Relaxed crystal structures

BaSiO3 (P212121), relaxed in r2SCAN+rVV10:
{"group": "P2_12_12_1", "cell": {"a": 4.572, "b": 5.592, "c": 12.35}, "sites": [["Ba", "4a", 0.2276, 0.188, 0.1427], ["Si", "4a", 0.1716, 0.7984, 0.9261], ["O", "4a", 0.1837, 0.2808, 0.5447], ["O", "4a", 0.2397, 0.0744, 0.9024], ["O", "4a", 0.2396, 0.6083, 0.8328]]}

BaCu2O4 (P4/mnc), relaxed in r2SCAN+rVV10:
{"group": "P4/mnc", "cell": {"a": 6.389, "c": 5.305}, "sites": [["Ba", "2a", 0, 0, 0], ["Cu", "4c", 0, 0.5, 0], ["O", "8g", 0.1366, 0.6366, 0.25]]}

BaCu2O4 (Pnma), relaxed in r2SCAN+rVV10:
{"group": "Pnma", "cell": {"a": 12.407, "b": 5.319, "c": 6.511}, "sites": [["Ba", "4c", 0.1258, 0.25, 0.1228], ["Cu", "4c", 0.1203, 0.25, 0.6264], ["Cu", "4c", 0.1164, 0.75, 0.622], ["O", "8d", 0.0561, 0.001, 0.7712], ["O", "8d", 0.1851, -0.0005, 0.4842]]}

BaCu2O4 (C2/m), relaxed in r2SCAN+rVV10:
{"group": "C2/m", "cell": {"a": 19.077, "b": 5.314, "c": 6.459, "beta": 99.55}, "sites": [["Ba", "2a", 0, 0, 0], ["Ba", "4i", 0.6685, 0, 0.5832], ["Cu", "2c", 0, 0, 0.5], ["Cu", "2d", 0, 0.5, 0.5], ["Cu", "4i", 0.6683, 0, 0.0855], ["Cu", "4i", 0.1711, 0, 0.0821], ["O", "8j", 0.2124, 0.2513, 0.249], ["O", "8j", 0.1247, 0.2493, 0.923], ["O", "8j", 0.0449, 0.25, 0.383]]}
